Relaxed surfaces of HfNI (Pmmn)

Miller indices refer to the conventional cell with roughly a = 4.1 Å, b = 3.6 Å, c = 9.6 Å. A slab's termination, or an adsorbate's site, needn't be the most stable one. Unless it was free, the lattice is the bulk crystal's, which may come from another functional.

A (001) slab (4 Hf, 4 I and 4 N atoms), relaxed in r2SCAN:
12
Lattice="3.7107 0 0 0 4.1057 0 0 0 30.993" pbc="T T F"
I 0.928 1.026 7.5
Hf 2.783 1.026 9.791
N 2.783 3.079 10.37
N 0.928 1.026 10.878
Hf 0.928 3.079 11.456
I 2.783 3.079 13.747
I 0.928 1.026 17.246
Hf 2.783 1.026 19.537
N 2.783 3.079 20.115
N 0.928 1.026 20.623
Hf 0.928 3.079 21.202
I 2.783 3.079 23.493
